Relaxed crystal structures

Rb2HgF4 (I4/mmm), relaxed in HSE06:
{"group": "I4/mmm", "cell": {"a": 4.62, "c": 13.81}, "sites": [["Rb", "4e", 0, 0, 0.3583], ["Hg", "2a", 0, 0, 0], ["F", "4c", 0, 0.5, 0], ["F", "4e", 0, 0, 0.1618]]}

Tl2ZnF4 (I4/mmm), relaxed in HSE06:
{"group": "I4/mmm", "cell": {"a": 4.147, "c": 14.312}, "sites": [["Tl", "4e", 0, 0, 0.3542], ["Zn", "2a", 0, 0, 0], ["F", "4c", 0, 0.5, 0], ["F", "4e", 0, 0, 0.1395]]}

Tl2HfO2F2 (I4/mmm), relaxed in HSE06:
{"group": "I4/mmm", "cell": {"a": 4.155, "c": 15.357}, "sites": [["Tl", "4e", 0, 0, 0.3659], ["Hf", "2a", 0, 0, 0], ["O", "4c", 0, 0.5, 0], ["F", "4e", 0, 0, 0.1339]]}

Rb2HfO2F2 (I4/mmm), relaxed in HSE06:
{"group": "I4/mmm", "cell": {"a": 4.143, "c": 14.355}, "sites": [["Rb", "4e", 0, 0, 0.3546], ["Hf", "2a", 0, 0, 0], ["O", "4c", 0, 0.5, 0], ["F", "4e", 0, 0, 0.1471]]}

Pb2HfO4 (I4/mmm), relaxed in HSE06:
{"group": "I4/mmm", "cell": {"a": 4.121, "c": 12.785}, "sites": [["Pb", "4e", 0, 0, 0.3481], ["Hf", "2a", 0, 0, 0], ["O", "4c", 0, 0.5, 0], ["O", "4e", 0, 0, 0.1649]]}

Tl2WO4 (I4/mmm), relaxed in HSE06:
{"group": "I4/mmm", "cell": {"a": 3.851, "c": 16.421}, "sites": [["Tl", "4e", 0, 0, 0.3435], ["W", "2a", 0, 0, 0], ["O", "4c", 0, 0.5, 0], ["O", "4e", 0, 0, 0.1137]]}

Tl2TiO2F2 (I4/mmm), relaxed in HSE06:
{"group": "I4/mmm", "cell": {"a": 3.911, "c": 16.017}, "sites": [["Tl", "4e", 0, 0, 0.3673], ["Ti", "2a", 0, 0, 0], ["O", "4c", 0, 0.5, 0], ["F", "4e", 0, 0, 0.1212]]}

Tl2HgF4 (I4/mmm), relaxed in HSE06:
{"group": "I4/mmm", "cell": {"a": 4.628, "c": 13.575}, "sites": [["Tl", "4e", 0, 0, 0.3553], ["Hg", "2a", 0, 0, 0], ["F", "4c", 0, 0.5, 0], ["F", "4e", 0, 0, 0.166]]}

Tl2HfO2F2 (Cmmm), relaxed in HSE06:
{"group": "Cmmm", "cell": {"a": 4.153, "b": 15.814, "c": 4.15}, "sites": [["Hf", "2a", 0, 0, 0], ["O", "2b", 0.5, 0, 0], ["O", "2d", 0, 0, 0.5], ["F", "4i", 0, 0.1299, 0], ["Tl", "4j", 0, 0.3698, 0.5]]}

Tl2HfO2F2 (P-3m1), relaxed in HSE06:
{"group": "P-3m1", "cell": {"a": 3.68, "c": 10.608}, "sites": [["Hf", "1a", 0, 0, 0], ["O", "2d", "1/3", "2/3", 0.0689], ["F", "2c", 0, 0, 0.2059], ["Tl", "2d", "1/3", "2/3", 0.3112]]}
